Relaxed structures: Cc BiScO3(010) on P42/mnm SnO2(100)

1 cell of BiScO3(010) on 6 of SnO2(100), with [100] along [001]; the film is strained by −0.2% and −2.6% in the plane and +1.3% along its normal. The learned potential PET-MAD placed the film on the substrate, for up to three pairs of terminations. DFT then relaxed up to 6 Å on each side of the interface, with the rest of the substrate held and the rest of the film rigid, and the same atoms of each slab alone.

The interface (28 Bi, 180 O, 28 Sc and 48 Sn atoms), relaxed in r2SCAN+rVV10:
284
Lattice="-9.6145 0 0 -3.2048 -9.5039 0 0 0 53.76" pbc="T T F"
O -9.615 -7.779 7.183
O -6.41 -7.779 7.183
O -3.206 -7.779 7.183
O -9.615 -3.027 7.183
O -6.41 -3.027 7.183
O -3.206 -3.027 7.183
Sn -11.218 -7.183 8.217
Sn -8.013 -7.183 8.217
Sn -4.808 -7.183 8.217
Sn -8.013 -2.431 8.217
Sn -4.808 -2.431 8.217
Sn -1.603 -2.431 8.217
O -9.614 -6.079 9.076
O -6.41 -6.079 9.076
O -3.205 -6.079 9.076
O -9.614 -1.327 9.076
O -6.41 -1.327 9.076
O -3.205 -1.327 9.076
O -11.218 -8.531 9.734
O -8.013 -8.531 9.734
O -4.809 -8.531 9.734
O -8.013 -3.779 9.734
O -4.809 -3.779 9.734
O -1.604 -3.779 9.734
Sn -9.616 -9.499 10.619
Sn -6.411 -9.499 10.619
Sn -3.206 -9.499 10.619
Sn -9.616 -4.747 10.619
Sn -6.411 -4.747 10.619
Sn -3.206 -4.747 10.619
O -11.218 -5.681 11.527
O -8.013 -5.681 11.527
O -4.809 -5.681 11.527
O -8.013 -0.93 11.527
O -4.809 -0.93 11.527
O -1.604 -0.93 11.527
O -9.614 -8.053 12.078
O -6.41 -8.053 12.078
O -3.205 -8.053 12.078
O -9.614 -3.301 12.078
O -6.41 -3.301 12.078
O -3.205 -3.301 12.078
Sn -11.217 -7.128 12.991
Sn -8.012 -7.128 12.991
Sn -4.807 -7.128 12.991
Sn -8.012 -2.376 12.991
Sn -4.807 -2.376 12.991
Sn -1.602 -2.376 12.991
O -9.614 -6.204 13.915
O -6.41 -6.204 13.915
O -3.205 -6.204 13.915
O -9.614 -1.452 13.915
O -6.41 -1.452 13.915
O -3.205 -1.452 13.915
O -11.217 -8.58 14.443
O -8.012 -8.58 14.443
O -4.807 -8.58 14.443
O -8.012 -3.828 14.443
O -4.807 -3.828 14.443
O -1.602 -3.828 14.443
Sn -9.614 -4.752 15.367
Sn -6.41 -4.752 15.367
Sn -3.205 -4.752 15.367
Sn -6.41 0 15.367
Sn -3.205 0 15.367
Sn 0 0 15.367
O -11.217 -5.676 16.291
O -8.012 -5.676 16.291
O -4.807 -5.676 16.291
O -8.012 -0.923 16.291
O -4.807 -0.923 16.291
O -1.602 -0.923 16.291
O -9.614 -8.052 16.819
O -6.41 -8.052 16.819
O -3.205 -8.052 16.819
O -9.614 -3.3 16.819
O -6.41 -3.3 16.819
O -3.205 -3.3 16.819
Sn -11.217 -7.128 17.743
Sn -8.012 -7.128 17.743
Sn -4.807 -7.128 17.743
Sn -8.012 -2.376 17.743
Sn -4.807 -2.376 17.743
Sn -1.602 -2.376 17.743
O -9.614 -6.204 18.666
O -6.41 -6.204 18.666
O -3.205 -6.204 18.666
O -9.614 -1.452 18.666
O -6.41 -1.452 18.666
O -3.205 -1.452 18.666
O -11.217 -8.58 19.195
O -8.012 -8.58 19.195
O -4.807 -8.58 19.195
O -8.012 -3.828 19.195
O -4.807 -3.828 19.195
O -1.602 -3.828 19.195
Sn -9.614 -4.752 20.119
Sn -6.41 -4.752 20.119
Sn -3.205 -4.752 20.119
Sn -6.41 0 20.119
Sn -3.205 0 20.119
Sn 0 0 20.119
O -11.212 -5.694 21.02
O -8.026 -5.679 21.029
O -4.804 -5.679 21.034
O -8.015 -0.927 21.026
O -4.807 -0.936 21.022
O -1.597 -0.921 21.059
O -6.419 -3.308 21.546
O -9.603 -8.085 21.603
O -6.417 -8.072 21.592
O -3.223 -8.066 21.582
O -9.648 -3.284 21.562
O -3.163 -3.307 21.575
Sn -4.787 -2.412 22.432
Sn -11.229 -7.139 22.468
Sn -8.005 -7.111 22.506
Sn -4.825 -7.121 22.519
Sn -8.042 -2.402 22.451
Sn -1.581 -2.347 22.559
O -6.423 -6.13 23.338
O -6.425 -1.488 23.318
O -9.639 -6.224 23.405
O -3.198 -6.201 23.385
O -3.223 -1.426 23.381
O -9.55 -1.405 23.468
O -8.076 -3.827 23.909
O -4.815 -3.761 23.935
O -11.203 -8.542 23.981
O -7.994 -8.51 24.035
O -4.821 -8.528 24.03
O -1.597 -3.82 23.99
Sn -6.352 -0.112 24.713
Sn -6.447 -4.679 24.85
Sn -9.62 -4.83 24.878
Sn -3.252 -4.77 24.852
Sn -3.182 -0.092 24.92
Sn -3.208 -9.424 24.963
O -7.933 -5.766 25.734
O -4.892 -5.699 25.661
O -1.518 -1.097 25.726
O -4.862 -0.953 25.79
O -11.305 -5.723 25.85
O -7.768 -0.337 26.118
O -6.587 -3.066 26.225
O -3.253 -3.642 26.547
O -9.463 -3.82 26.639
O -6.29 -8.597 26.697
O -3.471 -8.515 26.806
Sc -4.886 -2.937 27.49
Bi -8.041 -2.194 27.552
Sc -11.347 -7.812 27.733
Bi -5.024 -6.823 27.721
Sc -1.718 -0.557 27.726
Sc -8.131 -5.481 27.762
Bi -1.647 -4.552 27.801
O -9.857 -6.469 27.914
Bi -8.095 -8.972 27.955
O -6.081 -4.71 28.121
O -3.614 -1.301 28.18
O -7.3 -7.071 28.744
O -2.884 -6.402 28.684
O -6.242 -2.003 28.858
O -10.839 -8.994 29.182
O -5.086 -8.692 29.165
O -8.474 -4.021 29.188
O -1.222 -2.002 29.221
O -4.02 -3.695 29.47
O -7.91 -9.326 30.155
Bi -6.235 -4.202 30.18
Bi -3.177 -1.83 30.297
O -5.223 -6.148 30.434
Sc -6.585 -0.68 30.535
Sc -6.443 -7.809 30.589
Sc -3.32 -5.487 30.57
Sc -9.658 -3.13 30.619
Bi -3.331 -9.034 30.888
O -11.003 -4.699 30.927
Bi -9.685 -6.813 30.966
O -8.406 -1.539 31.006
O -2.732 -7.068 31.726
O -7.662 -6.725 31.832
O -5.417 -9.012 31.87
O -10.088 -8.71 31.934
O -3.759 -4.251 32.248
O -8.55 -3.91 32.229
O -1.297 -2.305 32.181
O -6.032 -1.995 32.216
O -12.611 -9.471 33.08
O -10.008 -6.262 33.079
Bi -1.75 -4.215 33.133
Bi -8.02 -2.003 33.149
Sc -11.304 -7.862 33.466
Sc -8.107 -5.49 33.502
Sc -4.894 -3.11 33.523
Sc -1.697 -0.738 33.487
Bi -4.819 -6.752 33.84
Bi -8.156 -8.969 33.855
O -6.202 -4.718 33.911
O -3.599 -1.51 33.911
O -10.166 -9.001 34.74
O -5.351 -8.661 34.756
O -7.701 -7.059 34.804
O -2.831 -6.748 34.771
O -6.104 -2.305 35.114
O -1.225 -1.995 35.149
O -8.567 -4.251 35.181
O -3.742 -3.91 35.162
O -7.804 -9.471 36.013
O -5.201 -6.262 36.012
Bi -6.558 -4.215 36.067
Bi -3.213 -2.003 36.083
Sc -6.497 -7.862 36.399
Sc -3.3 -5.49 36.435
Sc -6.504 -0.738 36.42
Sc -9.701 -3.11 36.457
Bi -3.349 -8.969 36.789
Bi -9.627 -6.752 36.773
O -11.01 -4.718 36.844
O -8.406 -1.51 36.844
O -5.358 -9.001 37.674
O -10.158 -8.661 37.69
O -2.894 -7.059 37.738
O -7.638 -6.748 37.704
O -1.297 -2.305 38.047
O -3.759 -4.251 38.115
O -8.55 -3.91 38.095
O -6.032 -1.995 38.082
O -12.611 -9.471 38.947
O -10.008 -6.262 38.945
Bi -1.75 -4.215 39
Bi -8.02 -2.003 39.016
Sc -11.304 -7.862 39.332
Sc -8.107 -5.49 39.368
Sc -4.894 -3.11 39.39
Sc -1.697 -0.738 39.353
Bi -8.156 -8.969 39.722
Bi -4.819 -6.752 39.707
O -6.202 -4.718 39.778
O -3.599 -1.51 39.778
O -10.166 -9.001 40.607
O -5.351 -8.661 40.623
O -2.831 -6.748 40.638
O -7.701 -7.059 40.671
O -8.567 -4.251 41.048
O -3.742 -3.91 41.029
O -6.104 -2.305 40.981
O -1.225 -1.995 41.016
O -5.25 -6.228 41.821
O -7.846 -9.428 41.867
Bi -6.544 -4.214 41.885
Bi -3.213 -1.958 41.981
Sc -6.473 -7.885 42.238
Sc -3.37 -5.507 42.317
Sc -6.515 -0.73 42.267
Sc -9.75 -3.117 42.357
Bi -9.631 -6.768 42.632
O -11.013 -4.876 42.712
Bi -3.263 -9.057 42.764
O -8.285 -1.766 42.788
O -5.448 -9.222 43.392
O -10.541 -8.631 43.353
O -7.544 -6.725 43.587
O -3.303 -7.116 43.752
O -1.472 -2.402 43.804
O -5.837 -1.777 43.928
O -3.766 -4.344 43.999
O -8.975 -3.904 44.343
O -9.984 -6.378 44.759
Bi -1.589 -4.365 44.846
O -9.441 -0.151 44.85
Bi -7.807 -2.068 44.959
Sc -4.78 -3.022 45.062
Sc -1.888 -0.751 45.101
Sc -7.882 -5.487 45.187
Sc -11.227 -8.025 45.36
Bi -4.618 -6.771 45.626
O -6.53 -3.958 45.574
Bi -7.911 -8.723 45.696
O -3.442 -1.809 45.816
O -5.392 -8.62 46.202
O -9.894 -9.162 46.254
O -7.757 -6.853 46.548
O -2.787 -6.869 46.48

The strained slab of Cc BiScO3(010) alone (28 Bi, 84 O and 28 Sc atoms), relaxed in r2SCAN+rVV10:
140
Lattice="-9.6145 0 0 -3.2048 -9.5039 0 0 0 33.6" pbc="T T F"
O -6.096 -2.493 6.743
O -1.401 -2.495 6.693
O -3.547 -4.779 7.022
O -8.678 -4.236 7.034
O -10.002 -6.845 7.439
Bi -1.578 -4.34 7.596
Bi -7.917 -2.392 7.614
O -3.402 -9.108 7.656
Sc -4.903 -3.628 7.872
Sc -1.56 -1.108 8.031
Sc -11.303 -8.136 8.149
Sc -8.373 -5.867 8.125
Bi -4.716 -7.161 8.274
Bi -8.085 -9.476 8.367
O -6.307 -5.264 8.382
O -3.669 -1.981 8.459
O -5.841 -9.025 8.905
O -10.256 -9.468 9.175
O -2.744 -6.925 9.326
O -7.96 -7.515 9.386
O -6.591 -2.738 9.473
O -1.236 -2.347 9.632
O -8.717 -4.828 9.841
O -4.208 -4.231 9.877
O -5.182 -6.861 10.436
Bi -6.548 -4.674 10.468
O -4.709 -0.477 10.496
Bi -3.309 -2.356 10.594
Sc -6.629 -8.244 10.851
Sc -6.674 -1.119 10.884
Sc -3.402 -5.832 10.972
Sc -9.765 -3.489 10.989
Bi -3.407 -9.303 11.349
Bi -9.707 -7.049 11.251
O -11.139 -5.032 11.357
O -8.554 -1.832 11.395
O -5.47 -9.418 12.111
O -10.323 -9.014 12.12
O -7.714 -7.12 12.195
O -3.027 -7.385 12.303
O -3.849 -4.594 12.621
O -8.64 -4.253 12.601
O -1.387 -2.649 12.553
O -6.122 -2.338 12.588
O -10.098 -6.605 13.451
Bi -1.84 -4.558 13.506
Bi -8.11 -2.346 13.522
O -9.496 -0.311 13.453
Sc -11.394 -8.206 13.838
Sc -8.197 -5.833 13.874
Sc -4.984 -3.454 13.896
Sc -1.787 -1.081 13.86
Bi -8.246 -9.313 14.228
Bi -4.909 -7.096 14.213
O -6.292 -5.062 14.284
O -3.688 -1.853 14.283
O -10.256 -9.345 15.113
O -5.441 -9.004 15.129
O -2.921 -7.091 15.143
O -7.791 -7.402 15.177
O -3.832 -4.253 15.535
O -6.194 -2.649 15.487
O -1.315 -2.338 15.522
O -8.657 -4.594 15.554
O -5.291 -6.605 16.385
Bi -6.648 -4.558 16.439
O -4.689 -0.311 16.386
Bi -3.303 -2.346 16.455
Sc -6.587 -8.206 16.772
Sc -3.39 -5.833 16.808
Sc -9.791 -3.454 16.829
Sc -6.594 -1.081 16.793
Bi -9.717 -7.096 17.146
Bi -3.439 -9.313 17.161
O -11.1 -5.062 17.217
O -8.496 -1.853 17.217
O -5.448 -9.345 18.046
O -10.248 -9.004 18.062
O -2.984 -7.402 18.11
O -7.728 -7.091 18.077
O -1.387 -2.649 18.42
O -3.849 -4.594 18.487
O -8.64 -4.253 18.468
O -6.122 -2.338 18.455
O -10.098 -6.605 19.318
O -9.496 -0.311 19.319
Bi -1.84 -4.558 19.373
Bi -8.11 -2.346 19.389
Sc -11.394 -8.206 19.705
Sc -8.197 -5.833 19.741
Sc -1.787 -1.081 19.726
Sc -4.984 -3.454 19.763
Bi -8.246 -9.313 20.095
Bi -4.909 -7.096 20.079
O -6.292 -5.062 20.15
O -3.688 -1.853 20.15
O -10.256 -9.345 20.98
O -5.441 -9.004 20.996
O -7.791 -7.402 21.044
O -2.921 -7.091 21.01
O -8.657 -4.594 21.421
O -3.832 -4.253 21.401
O -6.194 -2.649 21.354
O -1.315 -2.338 21.388
O -5.34 -6.571 22.194
O -4.731 -0.267 22.24
Bi -6.634 -4.558 22.258
Bi -3.303 -2.301 22.353
Sc -6.563 -8.229 22.61
Sc -6.605 -1.073 22.64
Sc -3.46 -5.85 22.689
Sc -9.839 -3.46 22.73
Bi -9.721 -7.111 23.005
Bi -3.353 -9.4 23.137
O -11.103 -5.219 23.085
O -8.375 -2.109 23.161
O -10.631 -8.974 23.726
O -2.333 -0.061 23.765
O -7.634 -7.068 23.96
O -3.393 -7.459 24.124
O -1.562 -2.745 24.177
O -5.927 -2.12 24.3
O -3.856 -4.687 24.371
O -9.065 -4.247 24.715
O -10.074 -6.721 25.132
Bi -1.679 -4.708 25.219
O -9.531 -0.494 25.223
Bi -7.897 -2.412 25.331
Sc -4.87 -3.365 25.435
Sc -1.978 -1.094 25.473
Sc -7.972 -5.83 25.559
Sc -11.317 -8.368 25.733
O -6.62 -4.301 25.946
Bi -4.708 -7.114 25.999
Bi -8.001 -9.066 26.068
O -3.532 -2.152 26.189
O -5.482 -8.964 26.575
O -6.779 -0.002 26.627
O -7.847 -7.196 26.921
O -2.877 -7.212 26.853
